Relaxed surfaces of TiTa3B4 (Cm)

Miller indices refer to the conventional cell with roughly a = 6.5 Å, b = 6.3 Å, c = 4.6 Å, beta = 110.7°. A slab's termination, or an adsorbate's site, needn't be the most stable one. Unless it was free, the lattice is the bulk crystal's, which may come from another functional.

A (001) slab (12 B, 9 Ta and 3 Ti atoms), relaxed in r2SCAN with the first 8 atoms held:
24
Lattice="4.5196 0 0 -0.2035 4.5151 0 0 0 26.087" pbc="T T F"
Ta 1.08 1.131 11.781
Ta 3.235 3.385 11.781
B 3.331 1.137 12.539
B 0.985 3.379 12.54
B -0.101 2.259 13.56
B 2.055 4.514 13.56
Ti 2.156 2.259 14.293
Ta -0.203 4.514 14.306
Ta -0.043 2.317 7.475
Ta 1.999 4.454 7.475
B 2.15 2.266 8.227
B -0.194 4.506 8.228
B 1.08 1.128 9.197
B 3.238 3.386 9.197
Ta 3.342 1.126 9.927
Ti 0.975 3.389 9.96
Ta 2.257 0 16.143
Ta -0.102 2.261 16.143
B 4.508 0.011 16.906
B 2.168 2.248 16.909
B 1.079 1.132 17.882
B 3.234 3.386 17.882
Ti 3.34 1.128 18.616
Ta 0.975 3.389 18.584

A (110) slab (12 B, 9 Ta and 3 Ti atoms), relaxed in r2SCAN with the first 8 atoms held:
24
Lattice="4.5196 0 0 -1.1805 4.4756 0 0 0 26.6523" pbc="T T F"
B -0.211 3.619 11.819
Ta 2.059 2.883 12.005
Ti -0.202 1.122 12.461
B 2.055 0.413 12.646
B 1.962 4.183 13.99
Ta -0.307 3.451 14.186
Ta 1.953 1.704 14.645
B 4.215 0.983 14.833
B -0.03 2.436 7.53
Ta 2.256 1.797 7.67
Ti 3.323 4.462 8.115
B 1.063 3.734 8.187
B 2.155 3.037 9.625
Ta -0.115 2.313 9.831
Ta 2.153 0.57 10.255
B 3.233 4.322 10.462
B 0.771 0.276 16.188
Ta 1.857 4.014 16.397
Ti -0.397 2.251 16.812
B 1.855 1.55 17.003
Ta 0.702 0.092 18.506
B 2.962 0.816 18.542
Ta 1.757 2.783 18.976
B -0.468 2.139 19.095

A (11-1) slab (12 B, 9 Ta and 3 Ti atoms), relaxed in r2SCAN with the first 8 atoms held:
24
Lattice="4.5196 0 0 -0.977 5.4978 0 0 0 24.4474" pbc="T T F"
Ta 2.262 1.419 11.007
B 3.442 3.516 11.213
B -0.008 2.013 11.479
Ta 1.18 4.103 11.672
Ta 4.416 0.03 12.782
B 1.078 2.127 12.99
B 2.166 0.631 13.245
Ti 3.341 2.704 13.441
Ta 2.482 4.256 7.558
B 0.087 0.755 7.813
B 0.193 4.88 7.964
Ta 2.365 1.356 8.174
Ta 0.084 2.821 9.149
B 1.279 4.929 9.473
B 2.368 3.414 9.677
Ti 3.535 5.486 9.952
Ta 1.09 4.127 14.507
B 3.235 0.739 14.798
B 3.338 4.705 14.999
Ta 0.988 1.308 15.307
Ta 3.228 2.787 16.267
B -0.096 4.742 16.484
B 0.979 3.349 16.672
Ti 2.141 5.355 16.92
